Relaxed structures: amorphous In57Zn38Si5 oxide

A learned potential made each cell by melting and quenching, and DFT then relaxed it at 0 K.

A cell of the glass, with its volume free (In24O56Si2Zn16), relaxed in r2SCAN+rVV10:
98
Lattice="10.7703 0 0 0 10.7703 0 0 0 10.7703" pbc="T T T"
In 1.643 5.136 0.003
In 8.681 0.113 0.098
In 8.366 5.3 0.113
In 5.306 9.214 0.13
O 2.364 0.833 0.303
O 3.191 9.052 0.319
O 10.16 4.22 0.35
O 10.251 1.436 0.6
O 0.81 6.737 1.072
In 3.906 2.185 1.231
O 0.137 9.348 1.213
O 5.163 0.469 1.298
O 2.502 3.925 1.539
O 5.31 4.018 1.807
Zn 2.037 8.326 1.799
In 0.991 0.458 1.851
Zn 9.802 3.008 1.852
O 6.123 8.549 1.888
O 8.157 5.826 2.099
O 8.405 10.48 2.174
Zn 10.09 6.182 2.274
Zn 3.876 5.133 2.564
O 8.183 2.673 2.793
O 3.09 6.968 2.76
Zn 9.809 9.164 2.797
In 6.357 10.461 2.792
Zn 7.097 7.267 2.861
O 2.961 1.709 3.075
O 1.932 9.799 3.141
O 0.104 1.856 3.158
In 6.84 4.147 3.355
O 0.155 4.796 3.361
In 1.637 3.267 3.54
O 10.415 7.522 3.705
Zn 3.4 0.078 3.895
O 5.707 6.145 3.901
In 9.002 1.117 4.01
In 1.47 6.408 4.197
O 4.908 9.744 4.232
O 2.866 4.785 4.302
In 4.351 7.746 4.284
O 10.06 10.104 4.533
O 7.016 0.57 4.633
O 7.633 8.133 4.58
O 5.405 3.385 4.685
O 8.038 4.81 5.007
Zn 9.885 4.868 5.012
Zn 1.195 9.61 5.02
O 2.484 7.902 5.356
In 9.493 8.235 5.638
O 0.721 3.248 5.684
Zn 4.138 4.425 5.742
Zn 6.641 9.553 5.71
O 2.613 0.013 5.819
In 5.617 1.752 5.811
In 6.873 6.377 5.783
O 9.179 1.897 5.997
O 0.151 6.179 6.059
O 5.343 7.928 6.321
Zn 2.161 1.746 6.469
Si 10.381 2.69 6.725
O 0.375 8.888 6.83
O 3.805 2.602 6.861
O 5.505 0.006 6.98
In 3.84 9.554 7.033
O 8.27 9.736 7.036
O 8.466 6.983 7.104
O 3.214 5.418 7.172
In 1.73 7.045 7.241
Zn 8.083 0.872 7.322
O 5.965 5.213 7.29
O 0.537 1.582 7.592
O 6.718 2.21 7.597
O 9.702 3.805 7.778
Zn 7.282 3.996 7.976
Zn 9.902 5.867 7.988
In 10.495 10.387 8.103
In 4.7 6.621 8.298
O 3.205 8.079 8.26
In 3.359 3.764 8.549
In 7.791 8.329 8.661
In 5.557 1.073 8.986
O 9.148 1.158 8.974
O 0.795 6.43 9.031
O 3.806 10.633 9.064
O 1.535 3.556 9.415
O 1.252 9.79 9.433
O 5.995 7.757 9.504
O 9.376 9.34 9.603
In 10.506 2.639 9.658
O 9.01 6.795 9.715
O 7.123 4.089 9.902
O 3.863 5.371 9.93
O 6.804 10.434 9.911
O 4.561 2.627 9.95
Si 2.625 10.276 10.138
In 0.062 8.002 10.288
Zn 5.389 4.377 10.67

A cell of the glass, with its volume free (In24O56Si2Zn16), relaxed in r2SCAN+rVV10:
98
Lattice="10.6782 0 0 0 10.6782 0 0 0 10.6782" pbc="T T T"
In 3.183 3.67 0.178
In 1.638 6.863 0.177
O 5.88 6.138 0.26
O 8.3 4.085 0.439
Zn 10.639 9.626 0.535
O 6.947 0.826 0.656
O 4.229 10.632 0.73
O 2.357 2.009 1.029
O 8.358 6.988 0.984
O 6.465 8.701 1.031
O 0.581 5.154 1.146
Si 6.733 7.091 1.247
In 5.332 1.796 1.353
O 3.267 7.432 1.463
O 0.438 8.052 1.553
Zn 7.901 10.081 1.611
In 0.339 1.652 1.79
Si 8.112 3.699 2.028
O 3.617 4.496 2.112
O 6.515 3.437 2.245
In 3.238 9.33 2.153
O 9.793 10.576 2.24
O 8.992 2.392 2.361
In 9.979 6.409 2.425
Zn 1.754 4.462 2.723
Zn 4.168 6.42 2.717
O 6.227 6.807 2.804
O 1.737 10.657 2.755
O 8.58 4.92 3.025
O 4.579 1.954 3.315
O 1.111 2.729 3.444
In 0.178 9.243 3.503
O 7.149 10.463 3.497
Zn 2.635 1.536 3.628
In 5.08 4.012 3.657
O 4.618 9.325 3.74
Zn 8.701 0.957 3.771
O 9.297 7.829 3.806
O 0.754 5.474 4.056
O 1.939 8.293 4.117
In 6.543 8.462 4.168
O 3.995 5.668 4.542
In 5.504 0.568 4.689
Zn 7.844 5.559 4.719
Zn 10.674 3.807 4.899
O 9.258 2.32 5.091
Zn 3.13 9.379 5.15
O 9.594 10.182 5.194
O 3.419 0.62 5.256
O 6.387 4.259 5.281
In 2.039 6.608 5.351
O 7.353 7.18 5.59
Zn 9.316 8.141 5.768
O 6.068 9.608 6.008
O 9.202 4.842 6.078
In 10.561 1.094 6.167
O 6.642 1.506 6.259
O 1.212 2.775 6.306
Zn 4.697 4.833 6.375
In 7.898 3.203 6.459
O 0.356 7.4 6.558
O 3.168 8.325 6.779
O 2.835 5.631 7.014
In 7.789 10.445 7.017
In 2.809 1.385 7.077
O 1.278 10.598 7.139
O 4.11 3.077 7.153
Zn 4.681 9.409 7.374
Zn 6.871 7.181 7.485
O 8.543 8.602 7.61
In 9.964 5.981 7.713
O 9.347 1.103 7.909
In 1.933 4.049 7.955
O 5.595 5.589 7.965
In 1.366 8.737 8.112
In 5.51 2.007 8.282
O 4.111 0.304 8.464
O 7.363 3.095 8.544
In 3.997 6.729 8.642
O 0.017 4.35 8.682
O 5.617 8.263 8.685
O 6.765 0.325 8.777
O 8.14 6.186 8.766
Zn 0.407 1.186 9.018
O 2.129 2.222 8.99
O 0.086 7.38 9.332
O 2.763 8.078 9.525
In 6.78 4.778 9.677
O 2.723 5.269 9.719
In 8.774 7.962 9.714
In 8.316 1.375 9.839
O 1.157 10.266 9.886
In 5.672 9.806 10.118
Zn 2.784 0.63 10.215
O 5.091 2.972 10.255
O 8.855 9.87 10.447
O 10.184 2.064 10.544
Zn 10.197 4.092 10.496

A cell of the glass, with its volume free (In24O56Si2Zn16), relaxed in r2SCAN+rVV10:
98
Lattice="10.8341 0 0 0 10.8341 0 0 0 10.8341" pbc="T T T"
O 9.956 2.444 0.05
O 3.398 9.548 0.019
O 2.228 5.438 0.112
O 6.965 3.04 0.181
In 8.162 6.673 0.449
O 4.751 6.474 0.647
O 2.001 0.922 0.807
Zn 0.326 5.174 0.901
Zn 8.591 10.412 0.953
O 10.535 10.411 1.003
O 4.231 3.314 1.154
O 8.814 8.23 1.588
In 0.25 1.664 1.661
In 0.1 8.416 1.821
Zn 7.532 3.321 1.913
O 7.082 5.458 1.915
Zn 3.043 10.35 1.861
In 2.715 4.673 2.017
O 4.471 0.865 2.153
O 0.819 3.72 2.152
O 0.862 6.469 2.29
O 6.1 8.83 2.509
Si 4.514 2.439 2.553
In 5.466 6.886 2.589
O 7.963 0.066 2.802
O 2.035 8.984 2.764
Zn 6.001 10.698 2.834
O 5.973 2.79 3.168
O 8.825 3.396 3.229
O 3.731 5.922 3.339
O 3.337 3.036 3.507
In 8.048 8.767 3.509
O 10.773 1.08 3.595
Zn 10.689 4.458 3.798
Zn 8.909 1.449 3.87
In 2.061 7.101 3.897
O 10.22 8.813 3.883
In 7.842 5.152 4.179
Zn 0.803 10.067 4.227
O 6.727 6.913 4.276
O 9.657 6.033 4.445
O 2.342 0.425 4.479
O 5.668 0.114 4.82
O 1.494 5.159 4.907
In 6.267 2.087 5.166
In 3.301 4.154 5.286
In 0.946 1.771 5.352
O 10.312 3.287 5.496
In 3.812 10.331 5.496
O 4.178 8.308 5.56
O 8.128 1.304 5.659
O 7.186 3.949 5.729
In 10.096 7.674 5.746
O 1.433 7.911 5.66
O 8.117 8.778 5.666
In 6.147 7.959 6.089
O 0.141 0.052 6.221
O 4.737 2.826 6.334
O 4.119 5.552 6.484
Zn 7.736 10.492 6.549
Zn 8.699 2.865 6.749
O 2.026 3 6.683
In 0.392 4.681 6.79
In 2.931 7.189 6.976
O 9.783 6.196 7.348
O 6.567 6.394 7.255
O 3.427 0.022 7.438
In 5.838 4.487 7.371
O 10.728 8.691 7.651
O 6.317 9.545 7.748
Si 10.581 10.299 7.67
In 3.59 2.048 7.904
O 9.053 10.734 8.047
O 10.084 3.407 8.196
O 1.563 5.894 8.158
O 7.299 2.897 8.288
Zn 8.064 6.589 8.257
O 3.737 7.917 8.717
O 0.726 0.094 8.85
O 4.552 4.137 9.024
In 4.528 9.879 8.97
In 10.752 7.109 9.085
Zn 7.852 9.546 9.124
Zn 2.687 4.68 9.204
In 0.367 2.069 9.284
O 4.753 1.147 9.515
O 2.283 2.748 9.462
O 8.701 7.879 9.558
Zn 6.682 1.548 9.691
In 8.634 3.785 9.772
O 7.274 5.474 9.782
O 9.848 5.548 10.488
Zn 1.324 10.108 10.54
O 7.251 10.727 10.492
O 0.979 8.107 10.606
In 3.062 7.449 10.652
Zn 3.476 1.804 10.807
In 5.581 4.677 10.768

A cell of the glass, with its volume free (In24O56Si2Zn16), relaxed in r2SCAN+rVV10:
98
Lattice="10.7327 0 0 0 10.7327 0 0 0 10.7327" pbc="T T T"
O 9.137 4.672 0.639
Zn 8.118 6.658 0.644
O 8.783 8.387 0.615
In 0.456 4.412 0.813
O 0.714 6.948 0.85
O 4.12 0.003 0.926
In 2.762 6.666 1.222
O 7.022 0.102 1.329
O 3.73 2.779 1.332
O 1.038 10.125 1.307
In 5.498 1.623 1.355
O 1.061 2.39 1.514
Zn 2.554 0.961 1.627
Zn 5.278 4.714 1.562
In 10.314 0.963 1.727
O 6.95 5.831 1.903
In 10.349 8.387 1.968
In 5.445 9.385 2.06
In 8.118 4.047 2.324
O 3.565 8.207 2.359
O 6.254 3.24 2.503
O 3.752 5.413 2.582
O 0.858 4.764 2.828
O 9.149 2.291 2.977
In 2.636 3.554 2.983
O 9.461 10.279 2.981
O 5.65 0.488 3.348
Zn 2.365 9.331 3.43
In 7.709 0.746 3.615
Zn 7.203 6.852 3.566
O 2.705 0.472 3.654
O 5.915 8.233 3.683
O 8.966 7.566 3.765
O 0.741 8.291 3.776
In 4.295 6.925 4.09
O 8.582 4.734 4.215
In 10.439 3.732 4.338
Zn 5.845 3.771 4.352
O 4.129 2.978 4.499
O 1.495 2.862 4.773
O 5.931 5.654 4.81
In 9.788 9.291 4.823
In 4.512 0.889 4.986
O 3.061 8.356 5.118
Zn 1.507 1.002 5.2
O 6.907 2.287 5.277
Zn 9.169 6.361 5.302
O 2.972 5.684 5.38
In 1.295 7.066 5.48
O 8.191 10.512 5.468
O 0.127 5.339 5.786
Zn 7.904 3.93 5.95
O 0.867 10.146 6.028
In 3.075 3.66 6.169
O 9.574 2.916 6.287
O 4.961 10.131 6.397
O 3.028 1.309 6.487
O 9.982 7.935 6.47
Zn 6.091 5.76 6.781
In 8.067 1.318 6.856
O 8.03 5.689 6.852
In 2.979 9.504 6.861
Zn 3.628 6.487 7.139
Zn 6.325 9.272 7.294
O 2.057 7.502 7.486
In 0.042 4.143 7.569
O 4.463 4.753 7.551
O 5.335 7.432 7.607
Zn 10.539 9.634 7.573
O 9.644 0.61 8.004
O 7.008 3.075 8
O 2 3.487 7.974
In 8.914 7.17 8.232
Zn 2.656 1.387 8.396
O 7.821 8.906 8.395
O 6.711 0.594 8.641
O 10.366 5.777 8.815
O 2.853 10.159 8.844
Si 6.114 2.068 9.001
O 4.483 2.166 9.008
O 9.814 3.018 9.201
O 0.069 8.757 9.227
Si 10.153 1.415 9.32
In 1.254 7.028 9.416
O 1.01 1.204 9.504
In 3.585 4.04 9.451
In 8.024 4.118 9.619
O 7.504 6.138 9.558
In 5.471 6.953 9.656
O 3.315 7.569 10.111
Zn 1.237 10.028 10.12
Zn 4.024 9.473 10.189
In 7.736 9.922 10.289
O 2.059 5.07 10.423
O 6.641 2.631 10.464
O 4.993 5.141 10.466
O 9.353 0.756 10.584
O 5.842 8.733 10.67

A cell of the glass, with its volume free (In24O56Si2Zn16), relaxed in r2SCAN+rVV10:
98
Lattice="10.8307 0 0 0 10.8307 0 0 0 10.8307" pbc="T T T"
O 7.254 2.573 0.039
In 7.357 9.563 0.43
O 5.206 4.965 0.475
Zn 3.859 0.197 0.626
O 2.245 1.407 0.623
O 0.268 6.263 0.867
In 6.974 6.021 0.978
O 2.651 9.287 0.99
O 5.388 9.888 1.131
O 8.192 7.796 1.3
O 4.645 1.95 1.592
O 2.309 4.615 1.582
O 10.728 9.083 1.601
O 5.208 7.247 1.734
O 8.317 0.073 1.806
In 10.42 0.373 1.938
In 8.043 2.529 1.884
In 2.796 2.719 2.201
In 4.063 5.635 2.315
O 10.051 2.393 2.41
O 7.408 4.52 2.405
Zn 0.965 5.759 2.604
Zn 4.952 8.906 2.75
Zn 9.475 8.03 2.77
In 1.736 8.818 2.82
O 2.546 6.861 3.182
O 1.049 10.786 3.454
O 4.101 4.058 3.627
Zn 7.552 10.738 3.616
O 7.181 1.822 3.686
Zn 5.357 2.533 3.69
O 1.807 2.627 3.999
O 8.587 6.767 4.131
O 3.474 9.175 4.059
O 0.16 8.159 4.193
O 6.133 9.508 4.151
O 0.51 5.08 4.349
In 10.62 2.991 4.383
In 7.446 4.922 4.426
Zn 2.382 0.901 4.722
O 4.302 1.251 4.73
O 5.881 6.338 4.87
O 8.633 9.593 4.871
Zn 2.443 4.205 5.049
Zn 3.146 7.555 5.099
In 7.149 7.984 5.117
In 10.698 10.067 5.162
Zn 4.655 10.217 5.205
O 9.864 1.216 5.313
O 8.982 3.865 5.36
In 10.267 6.546 5.41
Zn 8.042 2.134 5.525
O 6.203 3.54 5.587
O 2.937 5.873 6.056
O 1.487 0.133 6.268
In 4.929 5.091 6.303
O 0.671 3.212 6.594
O 3.611 3.368 6.631
In 5.173 1.936 6.703
O 7.174 1.025 6.836
Zn 8.143 10.221 6.785
O 8.864 5.993 7.011
O 0.255 7.716 6.984
O 3.214 8.398 6.963
O 7.046 8.564 7.14
O 4.587 10.743 7.054
Zn 10.782 1.338 7.165
O 9.977 10.07 7.408
In 9.897 4.282 7.559
In 2.134 6.911 7.861
In 2.637 10.234 7.887
In 2.143 3.316 8.09
O 5.714 5.79 8.062
O 9.396 2.401 8.183
Si 10.497 8.712 8.163
O 0.961 5.245 8.452
In 7.508 6.874 8.483
In 5.741 9.709 8.467
O 5.61 2.271 8.738
O 1.706 1.251 8.77
In 7.643 1.745 8.985
O 1.082 9.002 8.967
O 9.406 8.089 9.175
O 7.4 10.559 9.429
Zn 4.535 5.482 9.492
O 3.942 10.029 9.583
O 3.333 3.903 9.694
O 3.032 6.741 9.841
O 6.176 8.08 9.857
O 8.172 5.751 10.121
O 0.626 3.135 10.172
Si 1.095 1.606 10.285
In 1.533 5.047 10.524
In 5.168 2.954 10.638
O 0.002 0.457 10.679
Zn 9.598 6.941 10.79
In 4.227 8.243 10.81
Zn 0.944 9.408 10.823

A cell of the glass, with its volume free (In24O56Si2Zn16), relaxed in r2SCAN+rVV10:
98
Lattice="10.8073 0 0 0 10.8073 0 0 0 10.8073" pbc="T T T"
O 2.371 1.076 0.177
O 9.446 8.114 0.385
O 6.263 5.044 0.484
O 3.647 7.322 0.523
Zn 10.415 6.508 0.604
Zn 7.34 1.355 0.783
In 7.688 9.138 0.8
O 10.443 2.116 0.938
In 2.321 5.554 1.048
O 1.158 9.714 0.958
Zn 1.488 2.477 1.317
Zn 4.883 3.839 1.259
O 8.943 5.281 1.386
Si 2.293 10.794 1.396
O 3.769 10.033 1.539
O 6.356 7.628 1.552
O 6.89 10.641 2.112
O 4.029 5.377 2.225
O 0.826 6.839 2.203
Zn 4.397 7.838 2.191
In 9.767 3.497 2.298
O 1.182 4.139 2.269
In 7.145 5.884 2.394
Zn 5.105 0.319 2.489
O 4.81 2.301 2.467
O 7.993 2.308 2.474
Zn 0.457 8.74 2.522
O 2.011 0.976 2.689
O 9.435 9.487 2.867
In 8.518 0.48 3.431
Zn 6.413 2.763 3.492
Zn 3.323 1.776 3.877
O 6.229 4.653 3.853
In 0.64 5.641 3.909
O 7.681 7.013 4.117
O 4.387 7.794 4.052
O 1.363 9.373 4.102
O 9.771 4.376 4.21
In 4.066 4.98 4.177
O 4.367 0.119 4.311
O 9.972 1.418 4.602
In 9.033 8.564 4.673
Zn 0.557 0.118 4.967
O 2.31 5.626 5.049
In 3.17 9.284 5.057
O 3.713 3.115 5.192
O 10.357 6.99 5.186
O 7.673 10.187 5.154
O 6.654 2.139 5.333
Zn 8.769 5.792 5.413
In 6.051 7.549 5.361
In 5.841 0.252 5.737
In 9.433 2.888 6.006
O 5.058 5.774 5.996
O 2.058 0.526 6.154
In 6.167 3.986 6.237
O 10.154 9.684 6.156
O 5.03 9.086 6.357
O 8.138 4.434 6.55
In 2.291 2.797 6.729
O 7.767 7.47 6.684
O 2.379 8.141 6.698
In 3.218 6.293 6.842
In 0.333 8.025 6.945
O 0.343 3.402 6.985
In 8.619 10.551 7.3
O 6.451 0.105 7.737
O 8.609 1.769 7.733
O 2.426 4.687 7.883
O 9.953 6.595 7.976
In 2 0.022 8.243
O 5.562 3.629 8.198
Si 8.49 7.343 8.158
Zn 5.343 9.309 8.239
O 3.199 1.755 8.277
Zn 0.476 4.913 8.453
O 8.805 8.901 8.574
In 6.589 1.91 8.755
O 4.19 6.618 8.785
O 0.96 8.896 8.816
O 0.062 0.532 8.914
Zn 4.033 4.558 9.011
O 3.573 9.676 9.128
O 7.541 6.524 9.225
In 9.803 2.09 9.712
O 10.025 4.175 9.663
In 2.543 7.848 9.652
O 6.086 8.939 10.028
Zn 3.738 2.079 10.063
In 8.123 4.764 10.215
O 1.191 6.225 10.199
In 10.332 9.709 10.176
O 7.79 2.721 10.253
In 5.612 6.905 10.385
O 5.485 1.24 10.488
Zn 4.736 10.256 10.604
O 8.583 0.053 10.67
O 3.414 3.909 10.743
